Relaxed structures from a DFT study of HNMe2 adsorbed on a free monolayer of h-BN

They can include metastable forms and reference structures, such as a clean host or a free molecule. Learned potentials proposed many of the starting structures, and made any amorphous part.

A slab (B25C2H7N26), relaxed in r2SCAN+rVV10 with the first atom held:
60
Lattice="12.5026 0 0 -6.2513 10.8276 0 0 0 21" pbc="T T F"
B 0 1.444 5.028
N 1.245 0.722 5.003
N 3.749 0.723 5.027
N 11.249 0.724 5.046
B 4.995 1.444 5.049
N 2.498 2.892 5.033
B 1.25 3.61 5.045
B 3.745 3.61 5.05
N -3.754 9.386 5.039
N 6.248 9.386 5.041
B -5.005 10.111 5.024
B -2.504 10.111 5.038
B 4.998 10.108 5.048
N 6.248 0.724 5.064
N 8.749 0.724 5.071
B 2.496 1.445 5.062
B 7.498 1.445 5.07
B 9.999 1.445 5.062
N -0.002 2.889 5.051
N 4.998 2.889 5.06
N 7.499 2.889 5.075
N 9.999 2.889 5.069
B -1.252 3.61 5.064
B 6.247 3.611 5.07
B 8.749 3.611 5.075
N -1.253 5.055 5.072
N 1.247 5.055 5.061
N 3.748 5.055 5.062
N 6.248 5.055 5.073
N 8.749 5.055 5.077
B -2.503 5.777 5.073
B -0.003 5.777 5.068
B 2.498 5.777 5.063
B 4.998 5.777 5.067
B 7.498 5.777 5.072
N -2.504 7.221 5.069
N -0.003 7.221 5.072
N 2.497 7.221 5.07
N 4.998 7.221 5.067
N 7.499 7.221 5.065
B -3.754 7.943 5.057
B -1.253 7.943 5.066
B 1.247 7.942 5.071
B 3.748 7.942 5.066
B 6.248 7.943 5.057
N -1.253 9.386 5.06
N 1.247 9.386 5.071
N 3.747 9.386 5.064
B -0.003 10.108 5.064
B 2.497 10.108 5.068
H 4.271 0.35 7.901
N 2.438 1.341 7.903
H -4.268 10.136 7.875
H 0.584 0.376 7.993
H 4.378 2.105 8.046
H 2.038 2.213 8.227
C 1.61 0.228 8.334
C 3.81 1.229 8.362
H 1.6 0.077 9.426
H 3.907 1.122 9.454

A slab (B25C2H7N26), relaxed in r2SCAN+rVV10 with the first atom held:
60
Lattice="12.5026 0 0 -6.2513 10.8276 0 0 0 21" pbc="T T F"
B 0 1.444 5.028
N 1.251 0.719 5.037
N 3.751 0.719 5.037
N 6.251 0.719 5.031
N 8.752 0.719 5.023
N 11.253 0.719 5.021
B 2.501 1.442 5.035
B 5.001 1.441 5.034
B 7.502 1.441 5.026
B 10.003 1.444 5.016
N 0.002 2.884 5.028
N 2.501 2.885 5.032
N 5.001 2.885 5.035
N 7.502 2.885 5.03
N 10 2.883 5.012
B 1.248 3.606 5.023
B 3.751 3.607 5.032
B 6.252 3.606 5.034
B 8.755 3.605 5.025
N -1.25 5.053 5.011
N 1.251 5.051 5.016
N 3.751 5.05 5.032
N 6.252 5.05 5.039
N 8.753 5.05 5.039
B -2.497 5.771 5.024
B -0.002 5.771 5.012
B 2.5 5.772 5.024
B 5.002 5.772 5.035
B 7.503 5.772 5.039
N -2.5 7.217 5.029
N 0 7.217 5.021
N 2.501 7.216 5.027
N 5.002 7.216 5.036
N 7.502 7.216 5.04
B -3.75 7.938 5.035
B -1.25 7.938 5.025
B 1.25 7.938 5.024
B 3.751 7.938 5.03
B 6.252 7.938 5.037
N -3.75 9.382 5.038
N -1.25 9.382 5.031
N 1.25 9.382 5.027
N 3.751 9.382 5.029
N 6.252 9.382 5.036
B -5.001 10.104 5.037
B -2.5 10.104 5.035
B 0 10.103 5.028
B 2.501 10.104 5.025
B 5.001 10.105 5.028
B -1.251 3.607 5.064
H -0.656 1.623 7.883
N -1.272 3.612 7.854
H 0.809 3.654 7.876
H 10.099 1.859 7.973
H 0.037 5.239 7.968
H -2.056 4.18 8.153
C 11.059 2.248 8.316
C -0.029 4.205 8.312
H 11.112 2.138 9.411
H 0.095 4.19 9.407

A slab (B25C2H7N26), relaxed in r2SCAN+rVV10 with the first atom held:
60
Lattice="12.5026 0 0 -6.2513 10.8276 0 0 0 21" pbc="T T F"
B 0 1.444 5.028
N 1.25 0.719 5.043
N 11.252 0.72 5.048
B 2.5 1.441 5.046
B 10.002 1.444 5.042
N 0.002 2.883 5.01
N 2.501 2.884 5.043
N 9.999 2.883 5.029
B 1.248 3.604 5.029
B 8.754 3.605 5.046
N 1.25 5.05 5.044
N -1.251 5.052 5.035
B -0.003 5.77 5.044
N 3.751 0.719 5.06
N 6.251 0.719 5.066
N 8.751 0.719 5.057
B 5.001 1.441 5.062
B 7.501 1.441 5.059
N 5.001 2.884 5.063
N 7.501 2.884 5.057
B -1.25 3.605 5.068
B 3.75 3.606 5.057
B 6.251 3.606 5.063
N 3.75 5.05 5.064
N 6.251 5.05 5.069
N 8.752 5.05 5.057
B -2.498 5.77 5.05
B 2.499 5.771 5.058
B 5.001 5.772 5.07
B 7.502 5.771 5.066
N -2.501 7.216 5.063
N -0.001 7.216 5.062
N 2.5 7.215 5.069
N 5.001 7.216 5.073
N 7.501 7.215 5.071
B -3.751 7.937 5.067
B -1.251 7.937 5.064
B 1.25 7.937 5.067
B 3.75 7.938 5.071
B 6.251 7.938 5.07
N -3.751 9.381 5.066
N -1.251 9.381 5.068
N 1.25 9.381 5.07
N 3.75 9.381 5.068
N 6.251 9.381 5.065
B -5.001 10.103 5.058
B -2.501 10.103 5.064
B 0 10.103 5.067
B 2.5 10.103 5.064
B 5.001 10.104 5.06
N -1.191 3.591 7.899
H 0.767 4.303 7.907
H -1.343 5.668 7.909
H 0.618 2.547 8.001
H 9.62 4.813 8.033
H 10.787 2.782 8.206
C 0.186 3.488 8.347
C -1.841 4.805 8.359
H 0.304 3.547 9.441
H -1.813 4.937 9.453

A slab (B25C2H7N26), relaxed in r2SCAN+rVV10 with the first atom held:
60
Lattice="12.5026 0 0 -6.2513 10.8276 0 0 0 21" pbc="T T F"
B 0 1.444 5.028
N 8.752 0.724 4.994
N 11.256 0.724 4.994
B 7.505 1.444 5.027
B 10.004 1.44 5.025
N 0.002 2.889 5.046
N 7.503 2.889 5.044
N 3.753 9.386 5.032
B 2.504 10.11 5.03
B 5.001 10.11 5.031
N 1.252 0.724 5.051
N 3.753 0.724 5.067
N 6.253 0.724 5.051
B 2.502 1.445 5.06
B 5.003 1.445 5.06
N 2.502 2.889 5.062
N 5.003 2.889 5.062
N 10.004 2.887 5.054
B -1.249 3.61 5.055
B 1.252 3.611 5.059
B 3.753 3.611 5.064
B 6.254 3.611 5.058
B 8.754 3.61 5.053
N -1.249 5.054 5.07
N 1.252 5.055 5.069
N 3.753 5.055 5.068
N 6.253 5.055 5.068
N 8.754 5.054 5.069
B -2.499 5.776 5.073
B 0.002 5.777 5.071
B 2.502 5.777 5.068
B 5.003 5.777 5.068
B 7.504 5.777 5.07
N -2.499 7.22 5.078
N 0.002 7.22 5.075
N 2.502 7.221 5.066
N 5.003 7.221 5.066
N 7.503 7.22 5.074
B -3.749 7.942 5.075
B -1.248 7.942 5.075
B 1.252 7.943 5.066
B 3.753 7.945 5.055
B 6.253 7.943 5.067
N -3.749 9.386 5.071
N -1.248 9.386 5.071
N 1.253 9.386 5.058
N 6.253 9.386 5.059
B -5 10.108 5.059
B -2.499 10.107 5.069
B 0.003 10.108 5.059
H -1.161 2.202 7.762
H 8.838 2.321 7.77
N 10.012 0.62 8.033
H 12.101 0.651 8.123
H 7.935 0.848 8.128
C 11.253 1.294 8.367
C 8.84 1.408 8.371
H 3.72 10.553 8.503
H 11.33 1.592 9.425
H 8.793 1.707 9.432
